Relaxed crystal structures

AgSnP2Se6 (C2), relaxed in r2SCAN+rVV10:
{"group": "C2", "cell": {"a": 6.575, "b": 11.396, "c": 7.102, "beta": 107.93}, "sites": [["Ag", "2a", 0, 0, 0], ["Sn", "2a", 0, 0.6643, 0], ["P", "4c", 0.0548, 0.3315, 0.168], ["Se", "4c", 0.2427, 0.1717, 0.2637], ["Se", "4c", 0.2343, 0.3337, 0.7401], ["Se", "4c", 0.2481, 0.4895, 0.2666]]}

Pt5AgP (P4/mmm), relaxed in r2SCAN+rVV10:
{"group": "P4/mmm", "cell": {"a": 3.907, "c": 7.044}, "sites": [["Pt", "1a", 0, 0, 0], ["Pt", "4i", 0, 0.5, 0.2977], ["Ag", "1c", 0.5, 0.5, 0], ["P", "1b", 0, 0, 0.5]]}

Pd5AgP (P4/mmm), relaxed in r2SCAN+rVV10:
{"group": "P4/mmm", "cell": {"a": 3.916, "c": 6.89}, "sites": [["Pd", "1a", 0, 0, 0], ["Pd", "4i", 0, 0.5, 0.2987], ["Ag", "1c", 0.5, 0.5, 0], ["P", "1b", 0, 0, 0.5]]}

AgPTe2 (R-3m), relaxed in r2SCAN+rVV10:
{"group": "R-3m", "cell": {"a": 4.031, "c": 20.289}, "sites": [["Ag", "3a", 0, 0, 0], ["P", "3b", 0, 0, 0.5], ["Te", "6c", 0, 0, 0.2454]]}

AgSb6PTe2 (R-3m), relaxed in r2SCAN+rVV10:
{"group": "R-3m", "cell": {"a": 4.268, "c": 51.309}, "sites": [["Ag", "3a", 0, 0, 0], ["P", "3b", 0, 0, 0.5], ["Te", "6c", 0, 0, 0.302], ["Sb", "6c", 0, 0, 0.4023], ["Sb", "6c", 0, 0, 0.1025], ["Sb", "6c", 0, 0, 0.1946]]}

AgSn5Sb3P (R3m), relaxed in r2SCAN+rVV10:
{"group": "R3m", "cell": {"a": 4.229, "c": 50.837}, "sites": [["Ag", "3a", 0, 0, 0], ["Sn", "3a", 0, 0, 0.6984], ["Sb", "3a", 0, 0, 0.3976], ["Sn", "3a", 0, 0, 0.1035], ["P", "3a", 0, 0, 0.7975], ["Sn", "3a", 0, 0, 0.4933], ["Sb", "3a", 0, 0, 0.1979], ["Sn", "3a", 0, 0, 0.8969], ["Sb", "3a", 0, 0, 0.6027], ["Sn", "3a", 0, 0, 0.3023]]}

AgSn5Sb3P (R3m), relaxed in rev-vdW-DF2:
{"group": "R3m", "cell": {"a": 4.227, "c": 52.012}, "sites": [["Ag", "3a", 0, 0, 0], ["Sn", "3a", 0, 0, 0.6981], ["Sb", "3a", 0, 0, 0.3977], ["Sn", "3a", 0, 0, 0.103], ["P", "3a", 0, 0, 0.7974], ["Sn", "3a", 0, 0, 0.4931], ["Sb", "3a", 0, 0, 0.1978], ["Sn", "3a", 0, 0, 0.8972], ["Sb", "3a", 0, 0, 0.6028], ["Sn", "3a", 0, 0, 0.3024]]}

AgSn5As3P (R3m), relaxed in r2SCAN+rVV10:
{"group": "R3m", "cell": {"a": 3.977, "c": 50.751}, "sites": [["Ag", "3a", 0, 0, 0], ["Sn", "3a", 0, 0, 0.7026], ["As", "3a", 0, 0, 0.4003], ["Sn", "3a", 0, 0, 0.1029], ["P", "3a", 0, 0, 0.7997], ["Sn", "3a", 0, 0, 0.4981], ["As", "3a", 0, 0, 0.1987], ["Sn", "3a", 0, 0, 0.8973], ["As", "3a", 0, 0, 0.5997], ["Sn", "3a", 0, 0, 0.2975]]}

AgSn4As4P (R-3m), relaxed in r2SCAN+rVV10:
{"group": "R-3m", "cell": {"a": 3.974, "c": 48.519}, "sites": [["Ag", "3a", 0, 0, 0], ["P", "3b", 0, 0, 0.5], ["As", "6c", 0, 0, 0.3012], ["Sn", "6c", 0, 0, 0.3973], ["As", "6c", 0, 0, 0.1005], ["Sn", "6c", 0, 0, 0.1994]]}

AgSn6As2P (R-3m), relaxed in r2SCAN+rVV10:
{"group": "R-3m", "cell": {"a": 3.973, "c": 53.481}, "sites": [["Ag", "3a", 0, 0, 0], ["P", "3b", 0, 0, 0.5], ["Sn", "6c", 0, 0, 0.3009], ["As", "6c", 0, 0, 0.4002], ["Sn", "6c", 0, 0, 0.096], ["Sn", "6c", 0, 0, 0.1958]]}
